Relaxed structures from a DFT study of the aqueous cleavage of the Si-Si bond of Si(SiH3)(OH)2-SiH3 (a cluster model of silicon) by OH⁻; 3 further explicit waters

They can include metastable forms and fragments. Learned potentials proposed many of the starting structures.

The reactants' complex (15 H, 6 O and 3 Si atoms, charge -1, singlet), relaxed in B3LYP-D4 in a continuum of water:
24
pbc="F F F"
O -1.218 -0.067 -0.24
Si -0.407 0.385 1.07
O 1.226 0.02 0.998
Si -1.142 -0.727 3.022
Si -0.596 2.732 1.354
O -0.362 1.173 -2.401
O 2.183 0.433 -1.547
O -0.679 -2.42 -1.24
O 1.907 -2.272 -2.06
H -0.754 0.73 -1.582
H 1.65 0.209 0.121
H -1.052 -2.21 2.879
H -2.568 -0.405 3.319
H -0.355 -0.355 4.234
H -0.036 3.471 0.184
H -2.017 3.169 1.496
H 0.124 3.232 2.562
H -0.58 2.112 -2.311
H 2.164 -0.522 -1.799
H 1.349 0.792 -1.931
H -0.805 -3.071 -0.535
H -0.904 -1.525 -0.82
H 0.959 -2.369 -1.775
H 1.914 -2.513 -2.998

The products' complex (15 H, 6 O and 3 Si atoms, charge -1, singlet), relaxed in B3LYP-D4 in a continuum of water:
24
pbc="F F F"
O 2.748 1.535 -0.187
Si 1.526 0.391 -0.016
O 1.091 0.063 -1.582
Si 2.514 -1.59 0.784
Si -2.275 -1.62 -0.504
O 0.35 0.908 0.926
O -0.831 1.75 -2.584
O -1.595 2.33 -0.047
O -0.406 -0.558 2.984
H 3.008 1.993 0.627
H -0.852 1.771 0.364
H 1.534 -2.701 0.937
H 3.596 -2.09 -0.114
H 3.137 -1.377 2.122
H -2.804 -0.476 0.277
H -1.086 -2.185 0.175
H -1.912 -1.169 -1.868
H -3.326 -2.666 -0.601
H -1.184 2.033 -1.699
H -0.452 2.552 -2.973
H -0.671 -1.413 2.617
H -2.415 1.865 0.175
H 0.426 0.668 -1.998
H -0.123 -0.015 2.186

An intermediate (15 H, 6 O and 3 Si atoms, charge -1, singlet), relaxed in B3LYP-D4 in a continuum of water:
24
pbc="F F F"
O 1.199 -0.813 0.603
Si -0.453 -0.551 0.215
O -1.002 0.978 -0.324
Si -1.978 -2.362 0.446
Si -1.034 0.244 2.505
O 0.966 2.961 0.15
O 1.391 0.606 -3.068
O 2.854 1.033 -0.73
O -0.113 -0.969 -1.492
H 1.412 -0.704 1.541
H -1.058 1.046 -1.291
H -1.722 -3.56 -0.414
H -2.065 -2.868 1.85
H -3.359 -1.902 0.103
H -2.523 0.268 2.713
H -0.599 1.621 2.925
H -0.548 -0.631 3.63
H 0.203 2.353 0.047
H 0.853 1.378 -3.299
H 2.46 0.965 -1.63
H 1.723 2.401 -0.13
H 2.368 0.34 -0.229
H 0.793 0.031 -2.513
H 0.233 -1.866 -1.608

An intermediate (15 H, 6 O and 3 Si atoms, charge -1, singlet), relaxed in B3LYP-D4 in a continuum of water:
24
pbc="F F F"
O -1.514 -1.277 -1.33
Si -0.413 -0.084 -1.092
O 1.033 -0.667 -0.525
Si -1.197 1.528 0.425
Si -2.711 -2.071 1.637
O -0.128 0.529 -2.585
O 1.862 2.348 -2.734
O 0.975 -1.724 1.949
O 3.263 0.912 -0.873
H -1.958 -1.597 -0.474
H 1.035 -1.054 0.393
H -0.383 2.773 0.322
H -2.616 1.892 0.165
H -1.094 1.041 1.827
H -1.597 -2.177 2.69
H -3.45 -3.335 2.068
H -3.564 -1.076 2.42
H 0.571 1.231 -2.673
H 1.612 3.199 -2.343
H 2.462 1.923 -2.071
H 0.035 -1.88 2.175
H 1.284 -1.09 2.615
H 3.973 0.38 -1.263
H 2.519 0.279 -0.722
